Relaxed crystal structures

In32As24P8Cl (Imm2), no spin, relaxed in r2SCAN+rVV10:
{"group": "Imm2", "cell": {"a": 17.111, "b": 17.124, "c": 12.141}, "sites": [["In", "4c", 0.1264, 0, 0.5031], ["In", "4c", 0.1259, 0, -0.0056], ["In", "4c", 0.3744, 0, 0.001], ["In", "4c", 0.3755, 0, 0.4997], ["In", "8e", 0.1255, 0.2511, 0.0073], ["In", "8e", 0.1257, 0.2513, 0.5078], ["In", "4d", 0, 0.1289, 0.247], ["In", "4d", 0, 0.1287, 0.7537], ["In", "4d", 0, 0.3726, 0.2497], ["In", "4d", 0, 0.3717, 0.7487], ["In", "8e", 0.2512, 0.1288, 0.2495], ["In", "8e", 0.2513, 0.1288, 0.75], ["As", "2a", 0, 0, 0.1151], ["As", "2a", 0, 0, 0.6376], ["As", "2b", 0, 0.5, 0.1271], ["As", "2b", 0, 0.5, 0.627], ["As", "4c", 0.249, 0, 0.1272], ["As", "4c", 0.2523, 0, 0.6297], ["As", "8e", 0.129, 0.1307, 0.377], ["As", "8e", 0.1267, 0.1287, 0.8765], ["As", "8e", 0.1244, 0.3741, 0.3775], ["As", "8e", 0.1242, 0.3738, 0.8761], ["P", "4d", 0, 0.2522, 0.1245], ["P", "4d", 0, 0.2495, 0.6264], ["P", "8e", 0.2499, 0.25, 0.1263], ["Cl", "2a", 0, 0, 0.3743]]}

In4As3P (Pmm2), relaxed in r2SCAN:
{"group": "Pmm2", "cell": {"a": 4.281, "b": 8.567, "c": 6.057}, "sites": [["In", "1a", 0, 0, 0], ["In", "1b", 0, 0.5, 0.0152], ["In", "2h", 0.5, 0.2559, 0.4998], ["As", "1c", 0.5, 0, 0.2543], ["As", "2g", 0, 0.2536, 0.7538], ["P", "1d", 0.5, 0.5, 0.2534]]}
